Relaxed structures from a DFT study of Lu in place of Ga at the 180° domain wall on (10-10) in wurtzite GaN

They can include metastable forms and reference structures, such as a clean host or a free molecule. Learned potentials proposed many of the starting structures, and made any amorphous part.

The defect with the wall at one place (Ga107LuN108), relaxed in r2SCAN+rVV10:
216
Lattice="10.3488 0 0 0 9.5308 0 0.0003 1.5883 24.8542" pbc="T T T"
N 2.849 2.294 0.972
Ga 4.828 2.294 0.983
N 8.022 2.295 0.976
Ga 10.001 2.294 0.989
N 2.849 5.472 0.976
Ga 4.829 5.472 0.987
N 8.02 5.472 0.984
Ga 9.999 5.472 1.002
N 2.849 8.649 0.973
Ga 4.828 8.649 0.983
N 8.022 8.648 0.977
Ga 10.001 8.649 0.99
Ga 2.221 0.706 1.85
N 0.281 0.706 1.871
N 5.455 0.706 1.867
Ga 7.394 0.706 1.852
N 0.281 3.88 1.874
Ga 2.221 3.882 1.851
N 5.454 3.882 1.869
Ga 7.393 3.881 1.855
N 0.281 7.063 1.874
Ga 2.221 7.061 1.851
N 5.454 7.061 1.869
Ga 7.393 7.061 1.855
N 2.859 0.707 3.693
Ga 4.804 0.707 3.705
N 8.033 0.707 3.695
Ga 9.979 0.707 3.707
N 2.858 3.882 3.694
Ga 4.804 3.882 3.706
N 8.033 3.882 3.697
Ga 9.979 3.881 3.709
N 2.858 7.06 3.694
Ga 4.804 7.06 3.706
N 8.033 7.061 3.697
Ga 9.979 7.061 3.709
N 0.272 2.294 4.612
Ga 2.217 2.294 4.6
N 5.446 2.294 4.611
Ga 7.391 2.294 4.601
N 0.271 5.471 4.609
Ga 2.217 5.471 4.598
N 5.446 5.471 4.61
Ga 7.392 5.471 4.6
Ga 2.217 8.649 4.598
N 5.446 8.649 4.61
Ga 7.392 8.649 4.6
N 0.272 8.65 4.61
N 2.869 2.295 6.437
N 8.042 2.294 6.439
N 2.869 5.47 6.435
N 8.042 5.471 6.437
N 2.869 8.65 6.435
N 8.042 8.65 6.438
Ga 4.808 2.295 6.454
Ga 9.982 2.294 6.454
Ga 4.808 5.471 6.453
Ga 9.982 5.471 6.45
Ga 4.808 8.649 6.453
Ga 9.982 8.65 6.451
N 0.263 0.706 7.327
Ga 2.241 0.706 7.32
N 5.435 0.706 7.331
Ga 7.415 0.706 7.322
N 0.263 3.883 7.326
Ga 2.241 3.883 7.319
N 5.435 3.883 7.331
Ga 7.415 3.883 7.321
N 0.265 7.06 7.318
Ga 2.244 7.06 7.315
N 5.435 7.06 7.328
Ga 7.414 7.06 7.318
Ga 0.329 0.705 9.266
N 2.308 0.706 9.262
Ga 5.504 0.706 9.272
N 7.482 0.706 9.263
Ga 0.329 3.884 9.266
N 2.308 3.883 9.261
Ga 5.504 3.883 9.272
N 7.482 3.883 9.263
Ga 0.33 7.06 9.254
N 2.309 7.06 9.256
Ga 5.504 7.06 9.268
N 7.481 7.06 9.258
Ga 2.936 2.295 10.139
Ga 8.109 2.295 10.139
N 10.049 2.295 10.145
Ga 2.937 5.473 10.136
Ga 8.109 5.474 10.136
N 10.049 5.477 10.139
Ga 2.937 8.647 10.136
Ga 8.109 8.646 10.136
N 10.049 8.643 10.139
N 4.876 2.295 10.157
N 4.877 5.473 10.155
N 4.876 8.647 10.155
Ga 0.352 2.295 11.978
N 2.298 2.295 11.982
Ga 5.529 2.295 11.993
N 7.475 2.295 11.984
Ga 0.357 5.484 11.968
N 2.302 5.476 11.98
Ga 5.528 5.474 11.989
N 7.472 5.476 11.978
Ga 0.357 8.636 11.969
N 2.302 8.644 11.98
Ga 5.528 8.646 11.989
N 7.473 8.644 11.978
Ga 2.936 3.885 12.892
N 4.884 3.885 12.897
Ga 8.112 3.889 12.888
N 10.06 3.902 12.855
Ga 2.938 7.06 12.9
N 4.888 7.06 12.905
Ga 8.11 7.06 12.897
N 10.061 7.06 12.898
Ga 2.936 10.235 12.892
N 4.884 10.235 12.897
Ga 8.112 10.231 12.888
N 10.061 10.218 12.855
Ga 0.35 3.899 14.679
N 2.304 3.882 14.733
Ga 5.526 3.895 14.729
N 7.465 3.902 14.721
Ga 0.351 7.06 14.735
N 2.299 7.06 14.737
Ga 5.527 7.06 14.74
N 7.478 7.06 14.735
Ga 0.35 10.22 14.679
N 2.305 10.238 14.733
Ga 5.526 10.225 14.729
N 7.465 10.218 14.721
N 10 2.294 15.457
Ga 2.982 2.295 15.64
N 4.928 2.295 15.646
Ga 8.079 2.294 15.603
Ga 2.935 5.471 15.655
N 4.883 5.474 15.658
Ga 8.116 5.473 15.655
N 10.069 5.466 15.658
Ga 2.935 8.648 15.655
N 4.883 8.646 15.657
Ga 8.115 8.647 15.655
N 10.069 8.653 15.657
Lu 0.306 2.295 17.486
N 2.451 2.295 17.493
Ga 5.545 2.295 17.495
N 7.528 2.295 17.491
Ga 0.353 5.502 17.507
N 2.308 5.469 17.496
Ga 5.527 5.482 17.491
N 7.466 5.486 17.484
Ga 0.353 8.618 17.506
Ga 5.527 8.637 17.491
N 7.466 8.633 17.484
N 2.308 8.651 17.496
Ga 2.985 3.894 18.422
N 4.93 3.891 18.422
Ga 8.082 3.922 18.44
Ga 2.94 7.06 18.417
N 4.885 7.06 18.419
Ga 8.119 7.06 18.414
N 10.065 7.06 18.426
Ga 2.985 10.225 18.422
N 4.93 10.229 18.422
Ga 8.082 10.198 18.44
N 10.003 4.033 18.517
N 10.003 10.087 18.517
Ga 0.349 3.917 20.3
N 2.306 3.887 20.251
Ga 5.526 3.885 20.27
N 7.467 3.886 20.276
Ga 0.346 7.06 20.267
N 2.298 7.06 20.252
Ga 5.527 7.06 20.255
N 7.479 7.06 20.252
Ga 0.349 10.203 20.3
N 2.306 10.233 20.251
Ga 5.526 10.234 20.27
N 7.467 10.234 20.276
Ga 2.94 2.294 21.163
N 4.884 2.294 21.174
Ga 8.122 2.295 21.169
N 10.07 2.295 21.177
Ga 2.944 5.476 21.168
N 4.888 5.476 21.176
Ga 8.12 5.476 21.175
N 10.064 5.492 21.216
Ga 2.944 8.644 21.168
N 4.888 8.644 21.176
Ga 8.121 8.643 21.175
N 10.064 8.628 21.216
Ga 0.351 2.295 23.025
N 2.291 2.295 23
Ga 5.526 2.295 23.017
N 7.467 2.294 23.005
Ga 0.354 5.479 23.045
N 2.294 5.473 23.005
Ga 5.526 5.473 23.02
N 7.465 5.475 23.009
Ga 0.354 8.641 23.045
N 2.294 8.647 23.005
Ga 5.526 8.647 23.02
N 7.465 8.645 23.009
Ga 2.921 3.882 23.886
N 4.899 3.883 23.895
Ga 8.093 3.884 23.89
N 10.073 3.882 23.904
Ga 2.923 7.06 23.89
N 4.899 7.06 23.9
Ga 8.095 7.06 23.898
N 10.074 7.06 23.925
Ga 2.921 10.238 23.886
N 4.899 10.237 23.895
Ga 8.094 10.236 23.89
N 10.073 10.238 23.904

The defect with the wall at one place (Ga107LuN108), relaxed in r2SCAN+rVV10:
216
Lattice="10.3488 0 0 0 9.5308 0 0.0003 1.5883 24.8542" pbc="T T T"
N 2.863 2.294 0.962
Ga 4.84 2.294 0.973
N 8.034 2.294 0.961
Ga 10.014 2.294 0.959
N 2.861 5.471 0.967
Ga 4.839 5.471 0.976
N 8.035 5.471 0.966
Ga 10.014 5.47 0.97
N 2.862 8.648 0.967
Ga 4.84 8.648 0.976
N 8.035 8.648 0.966
Ga 10.015 8.649 0.97
N 0.294 0.711 1.843
Ga 2.234 0.708 1.84
Ga 7.406 0.707 1.84
N 0.294 3.877 1.843
Ga 2.234 3.88 1.84
Ga 7.406 3.881 1.84
N 0.294 7.059 1.849
Ga 2.234 7.059 1.843
Ga 7.408 7.059 1.843
N 5.467 0.707 1.859
N 5.467 3.881 1.859
N 5.467 7.059 1.861
N 2.871 0.71 3.682
Ga 4.815 0.708 3.694
N 8.041 0.71 3.684
Ga 9.986 0.718 3.672
N 2.871 3.878 3.682
Ga 4.815 3.88 3.694
N 8.041 3.879 3.684
Ga 9.986 3.87 3.673
N 2.868 7.059 3.689
Ga 4.814 7.059 3.697
N 8.045 7.059 3.687
Ga 9.991 7.059 3.682
N 0.282 2.294 4.602
Ga 2.233 2.294 4.601
N 5.456 2.294 4.609
Ga 7.405 2.294 4.604
N 0.283 5.452 4.56
Ga 2.231 5.465 4.592
N 5.459 5.469 4.601
Ga 7.407 5.469 4.596
N 5.459 8.65 4.601
Ga 7.407 8.65 4.596
N 0.283 8.666 4.56
Ga 2.231 8.654 4.592
N 2.865 2.294 6.44
Ga 4.816 2.294 6.444
N 8.045 2.294 6.441
Ga 9.993 2.294 6.439
N 2.878 5.452 6.426
Ga 4.817 5.459 6.434
N 8.039 5.472 6.437
Ga 9.994 5.455 6.384
N 8.039 8.647 6.437
N 2.878 8.667 6.426
Ga 4.817 8.66 6.434
Ga 9.994 8.664 6.384
N 0.343 7.06 7.162
Ga 2.264 7.059 7.308
Ga 7.362 7.059 7.344
N 0.274 0.701 7.362
Ga 2.228 0.707 7.359
N 5.461 0.708 7.362
Ga 7.409 0.706 7.36
N 0.275 3.888 7.362
Ga 2.228 3.881 7.359
N 5.461 3.88 7.362
Ga 7.409 3.882 7.36
N 5.416 7.059 7.35
N 2.878 0.72 9.189
Ga 4.817 0.716 9.195
N 8.036 0.703 9.2
Ga 9.991 0.736 9.211
N 2.878 3.867 9.188
Ga 4.817 3.872 9.195
N 8.036 3.885 9.2
Ga 9.991 3.853 9.211
N 2.816 7.06 9.196
Ga 4.798 7.059 9.199
N 7.892 7.059 9.197
Lu 10.037 7.06 9.191
N 0.28 2.294 10.13
Ga 2.225 2.294 10.118
N 5.459 2.294 10.123
Ga 7.405 2.294 10.121
Ga 2.262 5.432 10.144
N 5.414 5.463 10.127
Ga 7.359 5.459 10.126
Ga 2.262 8.687 10.144
N 5.414 8.656 10.126
Ga 7.359 8.659 10.126
N 0.341 5.321 10.221
N 0.341 8.798 10.221
N 2.865 2.294 11.956
Ga 4.817 2.294 11.959
N 8.046 2.294 11.956
Ga 9.998 2.294 11.972
Ga 9.995 5.437 12.004
N 2.877 5.468 11.98
Ga 4.818 5.468 11.975
N 8.039 5.467 11.955
N 2.877 8.65 11.98
Ga 4.818 8.65 11.975
N 8.039 8.652 11.955
Ga 9.995 8.682 12.005
N 0.281 3.862 12.92
Ga 2.224 3.877 12.88
N 5.456 3.878 12.88
Ga 7.401 3.878 12.872
N 0.274 7.059 12.881
Ga 2.223 7.059 12.873
N 5.46 7.059 12.878
Ga 7.405 7.059 12.867
Ga 2.224 10.241 12.88
N 5.457 10.241 12.88
Ga 7.401 10.24 12.872
N 0.281 10.256 12.92
N 2.88 3.879 14.713
Ga 4.819 3.881 14.724
N 8.05 3.881 14.709
Ga 9.991 3.875 14.749
N 2.877 7.059 14.709
Ga 4.819 7.059 14.721
N 8.054 7.059 14.705
Ga 9.994 7.059 14.729
N 2.88 10.239 14.713
Ga 4.819 10.238 14.724
N 8.051 10.237 14.709
Ga 9.991 10.244 14.749
N 0.271 2.294 15.629
Ga 2.25 2.294 15.602
N 5.445 2.294 15.604
Ga 7.422 2.294 15.594
N 0.272 5.472 15.608
Ga 2.251 5.47 15.594
N 5.446 5.471 15.6
Ga 7.424 5.471 15.59
N 0.272 8.647 15.608
Ga 2.252 8.648 15.594
N 5.446 8.647 15.599
Ga 7.424 8.647 15.59
N 2.324 2.294 17.542
Ga 5.516 2.294 17.545
N 7.495 2.294 17.535
Ga 0.343 5.472 17.548
N 2.322 5.47 17.535
Ga 5.516 5.471 17.542
N 7.496 5.471 17.531
Ga 0.343 8.647 17.547
N 2.322 8.648 17.535
Ga 5.516 8.647 17.541
N 7.496 8.647 17.531
Ga 0.345 2.294 17.561
Ga 2.951 3.884 18.413
N 4.891 3.883 18.427
Ga 8.123 3.883 18.41
N 10.063 3.885 18.433
Ga 2.95 7.059 18.411
N 4.89 7.059 18.426
Ga 8.124 7.059 18.408
N 10.063 7.059 18.429
Ga 2.951 10.235 18.413
N 4.89 10.235 18.427
Ga 8.123 10.235 18.409
N 10.063 10.233 18.432
Ga 0.365 3.884 20.267
N 2.312 3.883 20.256
Ga 5.54 3.883 20.265
N 7.486 3.883 20.253
Ga 0.365 7.06 20.265
N 2.312 7.059 20.254
Ga 5.54 7.059 20.263
N 7.486 7.06 20.252
Ga 0.365 10.234 20.267
N 2.312 10.235 20.256
Ga 5.54 10.235 20.264
N 7.486 10.235 20.253
Ga 2.953 2.293 21.159
N 4.899 2.293 21.168
Ga 8.127 2.293 21.157
N 10.073 2.293 21.167
Ga 2.953 5.472 21.159
N 4.899 5.471 21.169
Ga 8.127 5.472 21.157
N 10.072 5.472 21.169
Ga 2.953 8.647 21.16
N 4.899 8.647 21.17
Ga 8.127 8.647 21.158
N 10.073 8.647 21.17
Ga 0.362 2.293 23.009
N 2.302 2.293 22.996
Ga 5.536 2.293 23.011
N 7.475 2.293 22.993
Ga 0.362 5.472 23.009
N 2.302 5.472 22.996
Ga 5.536 5.472 23.011
N 7.475 5.472 22.994
Ga 0.362 8.647 23.012
N 2.302 8.647 22.997
Ga 5.536 8.647 23.013
N 7.476 8.648 22.995
Ga 2.93 3.882 23.877
N 4.909 3.882 23.886
Ga 8.1 3.882 23.874
N 10.079 3.882 23.877
Ga 2.929 7.059 23.88
N 4.909 7.059 23.89
Ga 8.103 7.059 23.878
N 10.081 7.059 23.886
Ga 2.929 10.236 23.88
N 4.909 10.236 23.889
Ga 8.103 10.236 23.878
N 10.081 10.236 23.885

The defect with the wall at one place (Ga107LuN108), relaxed in r2SCAN+rVV10:
216
Lattice="10.3488 0 0 0 9.5308 0 0.0003 1.5883 24.8542" pbc="T T T"
N 2.853 2.294 0.965
Ga 4.832 2.295 0.974
N 8.027 2.294 0.966
Ga 10.006 2.294 0.972
N 2.853 5.473 0.965
Ga 4.832 5.473 0.974
N 8.027 5.473 0.967
Ga 10.006 5.473 0.972
N 2.853 8.649 0.967
Ga 4.832 8.649 0.975
N 8.027 8.649 0.968
Ga 10.006 8.649 0.975
Ga 2.226 0.707 1.842
Ga 7.4 0.706 1.843
N 0.286 3.884 1.848
Ga 2.226 3.884 1.839
Ga 7.399 3.884 1.839
Ga 2.226 7.06 1.842
Ga 7.399 7.061 1.844
N 0.286 0.707 1.855
N 5.46 0.707 1.858
N 5.46 3.884 1.856
N 0.286 7.06 1.856
N 5.46 7.06 1.859
N 2.864 0.707 3.685
Ga 4.81 0.707 3.696
N 8.039 0.707 3.687
Ga 9.985 0.707 3.692
N 2.865 3.884 3.681
Ga 4.81 3.883 3.692
N 8.037 3.884 3.682
Ga 9.983 3.883 3.681
N 2.864 7.06 3.686
Ga 4.81 7.06 3.696
N 8.039 7.06 3.687
Ga 9.985 7.06 3.692
N 0.278 2.301 4.587
Ga 2.223 2.297 4.588
N 5.451 2.296 4.6
Ga 7.397 2.296 4.589
N 0.278 5.466 4.587
Ga 2.223 5.47 4.588
N 5.451 5.47 4.6
Ga 7.397 5.47 4.589
N 0.276 8.649 4.594
Ga 2.221 8.649 4.588
N 5.454 8.649 4.6
Ga 7.4 8.649 4.593
N 2.876 2.302 6.426
Ga 4.814 2.299 6.442
N 8.047 2.298 6.427
Ga 9.987 2.305 6.424
N 2.876 5.465 6.426
Ga 4.814 5.467 6.442
N 8.047 5.469 6.427
Ga 9.987 5.462 6.424
N 2.877 8.649 6.424
Ga 4.815 8.649 6.441
N 8.048 8.649 6.436
Ga 9.99 8.649 6.439
N 0.283 0.722 7.277
Ga 2.257 0.71 7.304
N 5.435 0.709 7.319
Ga 7.415 0.712 7.312
N 0.263 3.884 7.323
Ga 2.243 3.884 7.317
N 5.442 3.884 7.328
Ga 7.421 3.884 7.319
N 0.283 7.045 7.277
Ga 2.257 7.058 7.304
N 5.435 7.058 7.319
Ga 7.416 7.055 7.312
Ga 0.318 0.727 9.204
Ga 0.317 7.04 9.204
N 2.307 0.704 9.253
Ga 5.497 0.719 9.261
N 7.463 0.728 9.254
Ga 0.323 3.884 9.267
N 2.3 3.884 9.262
Ga 5.502 3.884 9.271
N 7.483 3.884 9.262
Ga 5.497 7.048 9.261
N 7.463 7.039 9.254
N 2.307 7.063 9.253
N 9.98 8.649 9.939
Ga 2.926 2.294 10.142
Ga 8.107 2.297 10.147
Ga 2.925 5.473 10.142
Ga 8.107 5.47 10.147
Ga 2.971 8.649 10.125
N 4.909 8.649 10.148
Ga 8.07 8.649 10.09
N 4.865 2.298 10.159
N 10.052 2.29 10.159
N 4.865 5.468 10.159
N 10.052 5.477 10.159
Ga 0.352 2.324 12.01
N 2.301 2.292 11.992
Ga 5.523 2.305 11.995
N 7.46 2.31 11.984
Ga 0.352 5.442 12.011
N 2.301 5.475 11.992
Ga 5.523 5.461 11.995
N 7.459 5.457 11.984
Lu 0.297 8.648 11.974
N 2.44 8.649 11.988
Ga 5.543 8.649 11.998
N 7.523 8.649 11.989
Ga 2.931 3.883 12.913
N 4.878 3.883 12.917
Ga 8.11 3.883 12.912
N 10.057 3.883 12.922
Ga 8.075 7.022 12.937
Ga 2.974 7.051 12.917
N 4.921 7.053 12.919
Ga 2.974 10.247 12.917
N 4.922 10.245 12.919
Ga 8.075 10.275 12.936
N 9.999 0.852 13.011
N 9.998 6.913 13.012
N 2.292 3.883 14.749
N 7.473 3.883 14.75
N 2.301 7.057 14.749
N 2.301 10.241 14.749
Ga 0.342 3.883 14.762
Ga 5.523 3.883 14.751
Ga 0.346 7.027 14.795
Ga 5.521 7.058 14.765
N 7.461 7.058 14.773
Ga 5.521 10.24 14.765
N 7.462 10.24 14.773
Ga 0.346 10.27 14.794
Ga 2.934 2.299 15.672
N 4.882 2.299 15.672
Ga 8.111 2.299 15.679
N 10.057 2.314 15.71
Ga 2.934 5.468 15.672
N 4.881 5.467 15.672
Ga 8.111 5.467 15.679
N 10.057 5.452 15.711
Ga 2.93 8.649 15.668
N 4.878 8.649 15.671
Ga 8.112 8.649 15.673
N 10.064 8.649 15.673
Ga 0.35 2.303 17.53
N 2.299 2.296 17.508
Ga 5.522 2.296 17.507
N 7.47 2.297 17.511
Ga 0.35 5.464 17.53
N 2.299 5.47 17.508
Ga 5.522 5.47 17.507
N 7.47 5.469 17.511
Ga 0.347 8.649 17.512
N 2.296 8.649 17.503
Ga 5.522 8.649 17.504
N 7.472 8.649 17.506
Ga 2.939 3.883 18.424
N 4.885 3.883 18.424
Ga 8.11 3.883 18.427
N 10.057 3.883 18.446
Ga 2.937 7.061 18.419
N 4.885 7.061 18.419
Ga 8.11 7.06 18.421
N 10.059 7.061 18.427
Ga 2.937 10.237 18.419
N 4.885 10.237 18.419
Ga 8.11 10.238 18.421
N 10.059 10.236 18.427
Ga 0.349 3.883 20.272
N 2.299 3.883 20.257
Ga 5.522 3.883 20.258
N 7.471 3.883 20.26
Ga 0.348 7.061 20.261
N 2.298 7.061 20.253
Ga 5.523 7.061 20.255
N 7.472 7.06 20.255
Ga 0.348 10.236 20.26
N 2.298 10.237 20.253
Ga 5.523 10.237 20.255
N 7.472 10.237 20.254
Ga 2.942 2.294 21.162
N 4.887 2.294 21.169
Ga 8.116 2.294 21.163
N 10.061 2.292 21.175
Ga 2.942 5.473 21.162
N 4.887 5.473 21.169
Ga 8.116 5.473 21.163
N 10.061 5.474 21.175
Ga 2.942 8.649 21.16
N 4.887 8.649 21.168
Ga 8.116 8.649 21.161
N 10.061 8.649 21.172
Ga 0.35 2.293 23.014
N 2.29 2.294 22.997
Ga 5.524 2.294 23.011
N 7.464 2.294 22.998
Ga 0.35 5.473 23.015
N 2.29 5.472 22.997
Ga 5.524 5.472 23.011
N 7.464 5.472 22.998
Ga 0.35 8.649 23.012
N 2.29 8.649 22.996
Ga 5.524 8.649 23.01
N 7.464 8.649 22.997
Ga 2.919 3.883 23.879
N 4.898 3.883 23.887
Ga 8.092 3.883 23.88
N 10.071 3.883 23.887
Ga 2.919 7.061 23.879
N 4.898 7.061 23.887
Ga 8.092 7.061 23.88
N 10.071 7.062 23.888
Ga 2.919 10.237 23.88
N 4.898 10.237 23.888
Ga 8.093 10.237 23.881
N 10.072 10.236 23.89

The defect with the wall at one place (Ga107LuN108), relaxed in r2SCAN+rVV10:
216
Lattice="10.3488 0 0 0 9.5308 0 0.0003 1.5883 24.8542" pbc="T T T"
N 2.853 2.294 0.965
Ga 4.831 2.294 0.975
N 8.026 2.294 0.966
Ga 10.005 2.293 0.97
N 2.853 5.473 0.965
Ga 4.831 5.472 0.975
N 8.026 5.473 0.966
Ga 10.005 5.474 0.97
N 2.852 8.649 0.967
Ga 4.831 8.649 0.976
N 8.026 8.649 0.968
Ga 10.005 8.648 0.974
Ga 2.225 0.706 1.843
Ga 7.399 0.706 1.844
N 0.286 3.883 1.844
Ga 2.226 3.883 1.84
Ga 7.398 3.883 1.84
Ga 2.225 7.06 1.843
Ga 7.399 7.06 1.844
N 0.285 0.707 1.853
N 5.459 0.706 1.859
N 5.458 3.883 1.858
N 0.286 7.06 1.854
N 5.459 7.06 1.86
N 2.864 0.707 3.685
Ga 4.809 0.706 3.696
N 8.038 0.707 3.686
Ga 9.983 0.708 3.687
N 2.865 3.883 3.681
Ga 4.809 3.883 3.694
N 8.036 3.883 3.681
Ga 9.982 3.883 3.674
N 2.864 7.06 3.685
Ga 4.809 7.06 3.696
N 8.038 7.06 3.686
Ga 9.983 7.059 3.688
N 0.279 2.302 4.58
Ga 2.228 2.297 4.593
N 5.451 2.295 4.603
Ga 7.399 2.296 4.595
N 0.279 5.464 4.581
Ga 2.228 5.469 4.594
N 5.451 5.471 4.603
Ga 7.399 5.47 4.595
N 0.279 8.649 4.587
Ga 2.227 8.649 4.595
N 5.453 8.649 4.604
Ga 7.402 8.649 4.598
N 2.869 2.3 6.429
Ga 4.816 2.296 6.44
N 8.037 2.299 6.43
Ga 9.987 2.31 6.41
N 2.869 5.467 6.429
Ga 4.816 5.47 6.44
N 8.037 5.468 6.431
Ga 9.987 5.456 6.41
N 2.866 8.649 6.432
Ga 4.815 8.649 6.44
N 8.043 8.649 6.435
Ga 9.995 8.649 6.422
N 0.283 0.729 7.294
Ga 2.227 0.711 7.334
Ga 7.397 0.709 7.337
N 0.276 3.883 7.348
Ga 2.223 3.883 7.342
Ga 7.398 3.883 7.346
N 0.284 7.038 7.294
Ga 2.227 7.056 7.334
Ga 7.397 7.058 7.337
N 5.453 0.706 7.354
N 5.453 3.883 7.356
N 5.453 7.061 7.354
Ga 9.993 0.733 9.12
Ga 9.993 7.033 9.12
N 2.886 0.713 9.171
Ga 4.824 0.706 9.2
N 8.051 0.716 9.174
N 2.87 3.883 9.181
Ga 4.811 3.883 9.196
N 8.05 3.883 9.185
Ga 9.992 3.883 9.197
N 2.886 7.053 9.171
Ga 4.824 7.061 9.2
N 8.051 7.051 9.174
N 0.297 8.649 9.861
Ga 2.256 8.649 10.036
N 0.27 2.288 10.079
Ga 2.251 2.292 10.07
N 5.437 2.297 10.08
Ga 7.417 2.297 10.073
N 0.27 5.478 10.079
Ga 2.251 5.474 10.07
N 5.437 5.47 10.08
Ga 7.417 5.469 10.073
N 5.47 8.649 10.088
Ga 7.442 8.649 10.059
Ga 0.337 2.329 12.036
N 2.318 2.295 12.014
Ga 5.494 2.303 12.024
N 7.462 2.311 12.015
Ga 0.337 5.438 12.036
N 2.318 5.471 12.014
Ga 5.494 5.464 12.024
N 7.462 5.456 12.015
Lu 0.17 8.649 11.986
N 2.366 8.649 11.981
Ga 5.535 8.649 12.028
N 7.582 8.649 12.019
Ga 2.933 3.883 12.907
N 4.869 3.883 12.923
Ga 8.113 3.883 12.905
N 10.05 3.883 12.926
Ga 8.078 7.004 12.948
Ga 2.948 7.064 12.893
N 4.898 7.063 12.919
Ga 2.948 10.233 12.893
N 4.898 10.234 12.919
Ga 8.078 10.293 12.948
N 9.992 0.88 13.034
N 9.992 6.887 13.034
N 2.289 3.883 14.748
N 2.301 7.058 14.744
N 2.301 10.239 14.744
Ga 0.341 3.883 14.77
Ga 5.527 3.883 14.758
N 7.474 3.883 14.751
Ga 0.352 7.025 14.805
Ga 5.513 7.059 14.77
N 7.452 7.057 14.779
Ga 5.513 10.239 14.77
N 7.452 10.24 14.779
Ga 0.352 10.273 14.804
Ga 2.93 2.299 15.667
N 4.879 2.3 15.672
Ga 8.108 2.3 15.682
N 10.055 2.316 15.718
Ga 2.93 5.468 15.667
N 4.878 5.466 15.672
Ga 8.108 5.466 15.682
N 10.055 5.451 15.718
Ga 2.925 8.649 15.665
N 4.873 8.649 15.673
Ga 8.107 8.649 15.674
N 10.059 8.649 15.672
Ga 0.349 2.304 17.535
N 2.298 2.296 17.506
Ga 5.519 2.296 17.508
N 7.467 2.298 17.514
Ga 0.349 5.462 17.535
N 2.298 5.471 17.506
Ga 5.519 5.47 17.508
N 7.467 5.469 17.514
Ga 0.344 8.649 17.512
N 2.293 8.649 17.503
Ga 5.521 8.649 17.506
N 7.47 8.649 17.509
Ga 2.937 3.883 18.422
N 4.883 3.883 18.424
Ga 8.108 3.883 18.43
Ga 2.935 7.061 18.418
N 4.883 7.061 18.42
Ga 8.108 7.059 18.422
N 10.057 7.061 18.429
Ga 2.935 10.236 18.418
N 4.883 10.237 18.42
Ga 8.109 10.238 18.422
N 10.057 10.236 18.428
N 10.056 3.883 18.451
Ga 0.348 3.883 20.274
N 2.298 3.883 20.257
Ga 5.521 3.883 20.259
N 7.469 3.883 20.262
Ga 0.347 7.061 20.261
N 2.297 7.06 20.253
Ga 5.521 7.06 20.256
N 7.471 7.06 20.256
Ga 0.347 10.236 20.261
N 2.297 10.237 20.253
Ga 5.521 10.237 20.255
N 7.47 10.237 20.256
Ga 2.941 2.293 21.161
N 4.885 2.294 21.169
Ga 8.114 2.293 21.164
N 10.06 2.291 21.176
Ga 2.941 5.473 21.162
N 4.885 5.473 21.169
Ga 8.114 5.473 21.164
N 10.06 5.475 21.176
Ga 2.941 8.649 21.16
N 4.885 8.649 21.168
Ga 8.114 8.649 21.162
N 10.059 8.649 21.172
Ga 0.35 2.293 23.014
N 2.29 2.294 22.997
Ga 5.523 2.294 23.011
N 7.463 2.294 22.998
Ga 0.349 5.473 23.015
N 2.29 5.472 22.997
Ga 5.523 5.472 23.011
N 7.463 5.472 22.998
Ga 0.349 8.649 23.012
N 2.29 8.649 22.996
Ga 5.523 8.649 23.01
N 7.463 8.649 22.997
Ga 2.918 3.883 23.879
N 4.897 3.883 23.888
Ga 8.091 3.883 23.879
N 10.07 3.883 23.886
Ga 2.919 7.061 23.879
N 4.897 7.061 23.888
Ga 8.091 7.061 23.88
N 10.07 7.062 23.887
Ga 2.918 10.237 23.88
N 4.897 10.237 23.889
Ga 8.091 10.236 23.881
N 10.07 10.236 23.889
